Relaxed structures: Pm-3m NbRh3(100) on Pm-3m TmAu(100)

4 cells of NbRh3(100) on 5 of TmAu(100), with [001] along [012]; the film is strained by +1.7% and +1.7% in the plane and −1.5% along its normal. The learned potential PET-MAD placed the film on the substrate, for up to three pairs of terminations. DFT then relaxed up to 6 Å on each side of the interface, with the rest of the substrate held and the rest of the film rigid, and the same atoms of each slab alone.

The interface (20 Au, 12 Nb, 36 Rh and 20 Tm atoms), relaxed in r2SCAN+rVV10:
88
Lattice="3.5095 7.0191 0 -7.0191 3.5095 0 0 0 38.4" pbc="T T F"
Au -1.764 1.756 7.166
Au -5.273 5.265 7.166
Au -1.764 5.265 7.166
Au 1.746 5.265 7.166
Au -1.764 8.775 7.166
Tm -3.516 3.507 8.777
Tm -0.007 3.507 8.777
Tm -3.516 7.017 8.777
Tm -0.007 7.017 8.777
Tm 3.503 7.017 8.777
Au -1.757 1.758 10.629
Au -5.266 5.268 10.629
Au -1.757 5.268 10.629
Au 1.753 5.268 10.629
Au -1.757 8.777 10.629
Tm 0 0 12.426
Tm -3.51 3.51 12.426
Tm 0 3.51 12.426
Tm -3.51 7.019 12.426
Tm 0 7.019 12.426
Au -1.755 1.755 14.181
Au -5.264 5.264 14.181
Au -1.755 5.264 14.181
Au 1.755 5.264 14.181
Au -1.755 8.774 14.181
Tm -3.489 3.514 16.027
Tm -0.02 3.512 16.024
Tm -3.524 7.022 16.022
Tm 0 7.019 15.953
Tm -3.497 10.517 16.018
Au -1.785 1.682 17.668
Au -5.272 5.259 17.699
Au 1.702 5.307 17.67
Au -1.709 5.353 17.701
Au -1.708 8.726 17.661
Tm 0.017 7.051 19.476
Tm -0.128 3.251 19.588
Tm -6.713 3.394 19.632
Tm -3.395 3.766 19.602
Tm -3.812 7.098 19.627
Rh -5.272 5.223 21.418
Rh -4.445 2.505 21.627
Rh 0.932 4.412 21.649
Rh -2.549 6.068 21.649
Rh -0.973 0.86 21.657
Rh -1.757 3.458 21.701
Rh -3.514 8.733 21.709
Rh -0.007 6.963 21.899
Rh 0.055 2.589 23.448
Nb -6.154 3.521 23.386
Rh -3.575 4.336 23.439
Nb -4.38 6.913 23.388
Nb -2.634 1.748 23.518
Nb -0.894 5.172 23.522
Rh 1.793 6.092 23.547
Rh -1.801 7.857 23.544
Rh -0.865 0.838 25.424
Rh -4.399 2.593 25.429
Rh -1.76 3.462 25.424
Rh 0.879 4.334 25.429
Rh -5.269 5.216 25.42
Rh -2.655 6.087 25.424
Rh -0.005 6.972 25.437
Rh -3.514 8.726 25.439
Nb -2.64 1.709 27.262
Rh -0.003 2.584 27.308
Nb -6.149 3.464 27.262
Rh -3.512 4.339 27.308
Nb -0.885 5.218 27.262
Rh 1.752 6.094 27.308
Nb -4.394 6.973 27.262
Rh -1.758 7.849 27.308
Rh -0.884 0.831 29.23
Rh -4.394 2.586 29.23
Rh -1.76 3.462 29.231
Rh 0.871 4.341 29.23
Rh -5.27 5.217 29.231
Rh -2.639 6.095 29.23
Rh -0.006 6.972 29.231
Rh -3.515 8.726 29.231
Nb -2.637 1.711 30.979
Nb -6.147 3.466 30.979
Nb -0.883 5.22 30.979
Nb -4.392 6.975 30.979
Rh -0.003 2.585 31.063
Rh -3.513 4.34 31.063
Rh 1.751 6.094 31.063
Rh -1.758 7.849 31.063

The strained slab of Pm-3m NbRh3(100) alone (12 Nb and 36 Rh atoms), relaxed in r2SCAN+rVV10:
48
Lattice="3.5095 7.0191 0 -7.0191 3.5095 0 0 0 22.4" pbc="T T F"
Rh -0.886 0.827 6.517
Rh -4.396 2.582 6.517
Rh -1.763 3.46 6.517
Rh 0.869 4.337 6.517
Rh -5.273 5.214 6.517
Rh -2.641 6.092 6.517
Rh -0.009 6.969 6.517
Rh -3.518 8.724 6.517
Nb -2.641 1.705 8.203
Nb -6.151 3.46 8.202
Nb -0.887 5.215 8.203
Nb -4.396 6.969 8.202
Rh -0.009 2.583 8.312
Rh -3.519 4.337 8.312
Rh 1.746 6.092 8.312
Rh -1.764 7.847 8.312
Rh -0.886 0.828 10.226
Rh -4.396 2.582 10.226
Rh -1.763 3.459 10.226
Rh 0.868 4.337 10.226
Rh -5.273 5.214 10.226
Rh -2.641 6.092 10.226
Rh -0.008 6.969 10.226
Rh -3.518 8.724 10.226
Nb -2.643 1.706 12.05
Nb -6.153 3.461 12.05
Nb -0.889 5.215 12.05
Nb -4.398 6.97 12.05
Rh -0.006 2.581 12.096
Rh -3.516 4.336 12.096
Rh 1.748 6.091 12.096
Rh -1.761 7.846 12.096
Rh -0.888 0.828 14.018
Rh -4.397 2.583 14.018
Rh -1.764 3.459 14.018
Rh 0.867 4.338 14.018
Rh -5.274 5.214 14.018
Rh -2.643 6.093 14.018
Rh -0.009 6.969 14.018
Rh -3.519 8.724 14.018
Nb -2.641 1.708 15.767
Nb -6.151 3.463 15.767
Nb -0.886 5.218 15.767
Nb -4.396 6.972 15.767
Rh -0.007 2.582 15.851
Rh -3.517 4.337 15.851
Rh 1.748 6.091 15.851
Rh -1.762 7.846 15.851

The interface (20 Au, 12 Nb, 36 Rh and 20 Tm atoms), relaxed in r2SCAN+rVV10:
88
Lattice="3.5095 7.0191 0 -7.0191 3.5095 0 0 0 38.4" pbc="T T F"
Au -1.764 1.756 7.06
Au -5.273 5.265 7.06
Au -1.764 5.265 7.06
Au 1.746 5.265 7.06
Au -1.764 8.775 7.06
Tm -3.516 3.507 8.671
Tm -0.007 3.507 8.671
Tm -3.516 7.017 8.671
Tm -0.007 7.017 8.671
Tm 3.503 7.017 8.671
Au -1.757 1.758 10.523
Au -5.266 5.268 10.523
Au -1.757 5.268 10.523
Au 1.753 5.268 10.523
Au -1.757 8.777 10.523
Tm 0 0 12.321
Tm -3.51 3.51 12.321
Tm 0 3.51 12.321
Tm -3.51 7.019 12.321
Tm 0 7.019 12.321
Au -1.755 1.755 14.075
Au -5.264 5.264 14.075
Au -1.755 5.264 14.075
Au 1.755 5.264 14.075
Au -1.755 8.774 14.075
Tm 0.002 3.506 15.819
Tm -3.508 3.542 15.896
Tm -3.506 6.98 15.896
Tm 0.038 7.02 15.894
Tm 3.476 7.017 15.897
Au -1.753 8.768 17.448
Au -1.698 1.934 17.648
Au 1.71 5.103 17.616
Au -1.575 5.208 17.634
Au -5.427 5.308 17.632
Tm -3.831 3.661 19.419
Tm -3.163 6.846 19.422
Tm 0.164 7.349 19.421
Tm -3.669 10.191 19.419
Tm 0.023 3.513 19.522
Rh -1.726 8.74 21.566
Rh -3.488 5.237 21.726
Rh 1.773 6.99 21.726
Nb -2.576 2.512 21.942
Nb -6.024 4.39 21.947
Nb -0.948 6.082 21.946
Rh 0.024 3.481 21.982
Nb -4.393 7.965 21.95
Rh -0.862 1.69 23.692
Rh -4.356 3.453 23.661
Rh -1.767 4.365 23.692
Rh 0.907 5.27 23.695
Rh -5.206 6.106 23.695
Rh -2.617 7.019 23.663
Rh -0.005 7.861 23.661
Rh -3.458 9.631 23.662
Rh 0.023 3.48 25.605
Rh -3.485 5.235 25.614
Rh 1.778 6.991 25.614
Rh -1.731 8.745 25.605
Nb -2.609 2.599 25.656
Nb -6.114 4.358 25.657
Nb -0.857 6.114 25.657
Nb -4.363 7.871 25.657
Rh -0.854 1.726 27.488
Rh -4.364 3.481 27.488
Rh -1.732 4.358 27.489
Rh 0.9 5.236 27.488
Rh -5.241 6.113 27.489
Rh -2.609 6.991 27.488
Rh 0.023 7.867 27.489
Rh -3.486 9.622 27.489
Nb -2.607 2.605 29.45
Rh 0.024 3.48 29.396
Nb -6.116 4.359 29.45
Rh -3.486 5.234 29.396
Nb -0.852 6.114 29.45
Rh 1.779 6.989 29.396
Nb -4.362 7.869 29.45
Rh -1.731 8.744 29.396
Rh -0.852 1.724 31.161
Rh -4.361 3.479 31.161
Rh -1.728 4.359 31.16
Rh 0.903 5.234 31.161
Rh -5.237 6.114 31.16
Rh -2.606 6.988 31.161
Rh 0.027 7.868 31.16
Rh -3.483 9.623 31.16

The strained slab of Pm-3m NbRh3(100) alone (12 Nb and 36 Rh atoms), relaxed in r2SCAN+rVV10:
48
Lattice="3.5095 7.0191 0 -7.0191 3.5095 0 0 0 22.4" pbc="T T F"
Rh 0.027 3.465 6.466
Rh -3.482 5.22 6.466
Rh 1.782 6.975 6.466
Rh -1.728 8.73 6.466
Nb -2.606 2.591 6.675
Nb -6.115 4.346 6.675
Nb -0.851 6.1 6.675
Nb -4.361 7.855 6.675
Rh -0.851 1.712 8.36
Rh -4.36 3.467 8.36
Rh -1.728 4.344 8.36
Rh 0.904 5.221 8.36
Rh -5.237 6.099 8.36
Rh -2.606 6.976 8.36
Rh 0.027 7.854 8.36
Rh -3.483 9.609 8.36
Rh 0.027 3.467 10.296
Rh -3.483 5.222 10.296
Rh 1.782 6.976 10.296
Rh -1.728 8.731 10.296
Nb -2.606 2.59 10.355
Nb -6.115 4.345 10.355
Nb -0.851 6.099 10.355
Nb -4.36 7.854 10.355
Rh -0.851 1.712 12.177
Rh -4.361 3.467 12.177
Rh -1.728 4.344 12.178
Rh 0.904 5.222 12.177
Rh -5.238 6.099 12.178
Rh -2.606 6.977 12.177
Rh 0.027 7.854 12.178
Rh -3.483 9.608 12.178
Nb -2.604 2.591 14.139
Rh 0.027 3.466 14.085
Nb -6.113 4.346 14.139
Rh -3.482 5.22 14.085
Nb -0.849 6.1 14.139
Rh 1.782 6.975 14.085
Nb -4.358 7.855 14.139
Rh -1.728 8.73 14.085
Rh -0.848 1.71 15.85
Rh -4.358 3.465 15.85
Rh -1.725 4.345 15.849
Rh 0.907 5.22 15.85
Rh -5.234 6.1 15.849
Rh -2.603 6.974 15.85
Rh 0.03 7.854 15.849
Rh -3.479 9.609 15.849

The interface (20 Au, 12 Nb, 36 Rh and 20 Tm atoms), relaxed in r2SCAN+rVV10:
88
Lattice="3.5095 7.0191 0 -7.0191 3.5095 0 0 0 38.4" pbc="T T F"
Tm 0 0.005 7.283
Tm -3.51 3.515 7.283
Tm 0 3.515 7.283
Tm -3.51 7.024 7.283
Tm 0 7.024 7.283
Au -1.757 1.76 8.937
Au -5.267 5.27 8.937
Au -1.757 5.27 8.937
Au 1.752 5.27 8.937
Au -1.757 8.779 8.937
Tm 0.001 0.002 10.855
Tm -3.508 3.511 10.855
Tm 0.001 3.511 10.855
Tm -3.508 7.021 10.855
Tm 0.001 7.021 10.855
Au -1.755 1.755 12.676
Au -5.264 5.264 12.676
Au -1.755 5.264 12.676
Au 1.755 5.264 12.676
Au -1.755 8.774 12.676
Tm 0 0 14.43
Tm -3.51 3.51 14.43
Tm 0 3.51 14.43
Tm -3.51 7.019 14.43
Tm 0 7.019 14.43
Au -1.855 1.78 16.104
Au -5.153 5.228 16.141
Au -1.906 5.286 16.224
Au 2.039 5.263 16.296
Au -1.84 8.869 16.271
Tm -0.025 3.424 17.657
Tm 0.097 6.971 17.759
Tm -3.601 3.601 18.131
Tm -3.397 7.03 18.232
Tm -3.403 10.364 18.65
Au -1.574 5.088 19.329
Au 1.493 5.146 19.316
Au -1.684 1.864 19.494
Au -5.52 5.631 19.552
Au -1.231 8.503 19.567
Rh 0.169 0.831 21.562
Rh -3.281 2.692 21.591
Rh -1.545 6.255 21.641
Nb -0.661 3.527 21.716
Rh 2.031 4.334 21.677
Nb -4.013 5.253 21.748
Nb 1.149 7.01 21.668
Nb -2.532 8.801 21.851
Rh -1.53 1.775 23.466
Rh 1.101 2.624 23.472
Rh -5.037 3.548 23.49
Rh -2.372 4.4 23.519
Rh 0.229 5.29 23.477
Rh 2.812 6.181 23.54
Rh -0.623 7.931 23.492
Rh -3.281 7.009 23.564
Rh 0.225 0.904 25.432
Rh -3.273 2.651 25.429
Rh 1.969 4.405 25.438
Rh -1.51 6.156 25.441
Nb -0.63 3.524 25.47
Nb -4.175 5.277 25.493
Nb 1.086 7.045 25.488
Nb -2.384 8.799 25.478
Rh -1.526 1.774 27.315
Rh 1.106 2.652 27.315
Rh -5.036 3.529 27.315
Rh -2.404 4.407 27.315
Rh 0.229 5.284 27.315
Rh 2.861 6.162 27.315
Rh -3.281 7.038 27.315
Rh -0.649 7.916 27.315
Rh 0.229 0.896 29.222
Rh -3.28 2.651 29.222
Rh 1.984 4.405 29.222
Rh -1.525 6.16 29.222
Nb -0.647 3.53 29.276
Nb -4.156 5.285 29.276
Nb 1.108 7.04 29.276
Nb -2.401 8.795 29.276
Rh -1.522 1.775 30.987
Rh 1.109 2.65 30.987
Rh -5.032 3.53 30.987
Rh -2.401 4.404 30.987
Rh 0.232 5.284 30.987
Rh 2.863 6.159 30.987
Rh -3.277 7.039 30.987
Rh -0.646 7.914 30.987
